Relaxed structures: CsCO3

In CsCO3, every Cs atom was replaced by Li, Na or K. Each began in the structure of CsCO3, and the atoms and the lattice relaxed within its symmetry.

CsCO3 (R-3c), relaxed in LDA (Quantum ESPRESSO):
{"group": "R-3c", "cell": {"a": 5.852, "c": 21.018}, "sites": [["C", "6a", 0, 0, 0.25], ["Cs", "6b", 0, 0, 0], ["O", "18e", 0, 0.2165, 0.75]]}

CsCO3 (R-3c), relaxed in MS2 (VASP):
{"group": "R-3c", "cell": {"a": 6.003, "c": 22.719}, "sites": [["C", "6a", 0, 0, 0.25], ["Cs", "6b", 0, 0, 0], ["O", "18e", 0, 0.2123, 0.25]]}

LiCO3 (R-3c), relaxed in r2SCAN (VASP):
{"group": "R-3c", "cell": {"a": 4.591, "c": 15.685}, "sites": [["C", "6a", 0, 0, 0.25], ["Li", "6b", 0, 0, 0], ["O", "18e", 0, 0.2772, 0.25]]}

LiCO3 (R-3c), relaxed in PBEsol (VASP):
{"group": "R-3c", "cell": {"a": 4.605, "c": 15.804}, "sites": [["C", "6a", 0, 0, 0.25], ["Li", "6b", 0, 0, 0], ["O", "18e", 0, 0.2772, 0.75]]}

LiCO3 (R-3c), relaxed in LDA (Quantum ESPRESSO):
{"group": "R-3c", "cell": {"a": 4.504, "c": 15.272}, "sites": [["C", "6a", 0, 0, 0.25], ["Li", "6b", 0, 0, 0], ["O", "18e", 0, 0.2811, 0.25]]}

LiCO3 (R-3c), relaxed in MS2 (VASP):
{"group": "R-3c", "cell": {"a": 4.579, "c": 15.666}, "sites": [["C", "6a", 0, 0, 0.25], ["Li", "6b", 0, 0, 0], ["O", "18e", 0, 0.2781, 0.25]]}

NaCO3 (R-3c), relaxed in r2SCAN (VASP) (doubtful: two programs disagree under PBEsol):
{"group": "R-3c", "cell": {"a": 4.986, "c": 17.238}, "sites": [["C", "6a", 0, 0, 0.25], ["Na", "6b", 0, 0, 0], ["O", "18e", 0, 0.2552, 0.25]]}

NaCO3 (R-3c), relaxed in LDA (Quantum ESPRESSO):
{"group": "R-3c", "cell": {"a": 4.908, "c": 16.792}, "sites": [["C", "6a", 0, 0, 0.25], ["Na", "6b", 0, 0, 0], ["O", "18e", 0, 0.2578, 0.25]]}

NaCO3 (R-3c), relaxed in MS2 (VASP):
{"group": "R-3c", "cell": {"a": 4.978, "c": 17.384}, "sites": [["C", "6a", 0, 0, 0.25], ["Na", "6b", 0, 0, 0], ["O", "18e", 0, 0.2558, 0.75]]}

KCO3 (R-3c), relaxed in PBEsol (VASP):
{"group": "R-3c", "cell": {"a": 5.533, "c": 19.832}, "sites": [["C", "6a", 0, 0, 0.25], ["K", "6b", 0, 0, 0], ["O", "18e", 0, 0.2308, 0.25]]}

KCO3 (R-3c), relaxed in LDA (Quantum ESPRESSO):
{"group": "R-3c", "cell": {"a": 5.466, "c": 18.013}, "sites": [["C", "6a", 0, 0, 0.25], ["K", "6b", 0, 0, 0], ["O", "18e", 0, 0.2315, 0.25]]}

KCO3 (R-3c), relaxed in MS2 (VASP):
{"group": "R-3c", "cell": {"a": 5.554, "c": 19.793}, "sites": [["C", "6a", 0, 0, 0.25], ["K", "6b", 0, 0, 0], ["O", "18e", 0, 0.2293, 0.25]]}
